Relaxed structures: Im-3m W(110) on Pm-3m BaSnO3(100)

12 cells of W(110) on 5 of BaSnO3(100), with [001] along [012]; the film is strained by +3.2% and −2.7% in the plane and +0.0% along its normal. The learned potential PET-MAD placed the film on the substrate, for up to three pairs of terminations. DFT then relaxed up to 6 Å on each side of the interface, with the rest of the substrate held and the rest of the film rigid, and the same atoms of each slab alone.

The strained slab of Im-3m W(110) alone (W72), relaxed in r2SCAN+rVV10:
72
Lattice="4.1233 8.2465 0 -8.2465 4.1233 0 0 0 24" pbc="T T F"
W -0.016 1.173 6.49
W -4.14 3.235 6.49
W -1.391 3.579 6.49
W 1.357 3.923 6.49
W -5.514 5.64 6.49
W -2.766 5.984 6.49
W -0.017 6.328 6.49
W 2.732 6.671 6.49
W -4.14 8.389 6.49
W -1.391 8.733 6.49
W 1.358 9.077 6.49
W -2.766 11.138 6.49
W -2.078 2.204 8.644
W 0.671 2.548 8.644
W -6.201 4.266 8.644
W -3.453 4.61 8.644
W -0.704 4.953 8.644
W 2.045 5.297 8.644
W -4.827 7.015 8.644
W -2.078 7.359 8.644
W 0.671 7.702 8.644
W 3.42 8.046 8.644
W -3.453 9.764 8.644
W -0.704 10.107 8.644
W -0.016 1.174 10.884
W -4.139 3.235 10.884
W -1.39 3.579 10.884
W 1.358 3.922 10.884
W -5.514 5.641 10.884
W -2.765 5.984 10.884
W -0.016 6.328 10.884
W 2.733 6.671 10.884
W -4.139 8.389 10.884
W -1.39 8.733 10.884
W 1.358 9.076 10.884
W -2.765 11.138 10.884
W -2.077 2.204 13.121
W 0.672 2.548 13.121
W -6.201 4.266 13.121
W -3.452 4.61 13.121
W -0.703 4.953 13.121
W 2.046 5.297 13.121
W -4.826 7.015 13.121
W -2.077 7.358 13.121
W 0.671 7.702 13.121
W 3.42 8.046 13.121
W -3.452 9.764 13.121
W -0.703 10.107 13.121
W -0.016 1.175 15.348
W -4.139 3.236 15.348
W -1.39 3.58 15.348
W 1.359 3.924 15.348
W -5.514 5.641 15.348
W -2.765 5.985 15.348
W -0.016 6.329 15.348
W 2.733 6.672 15.348
W -4.139 8.39 15.348
W -1.39 8.734 15.348
W 1.359 9.078 15.348
W -2.765 11.139 15.348
W -2.079 2.206 17.499
W 0.67 2.55 17.499
W -6.202 4.268 17.499
W -3.453 4.611 17.499
W -0.704 4.955 17.499
W 2.045 5.299 17.499
W -4.828 7.017 17.499
W -2.079 7.36 17.499
W 0.67 7.704 17.499
W 3.419 8.047 17.499
W -3.453 9.765 17.499
W -0.704 10.109 17.499
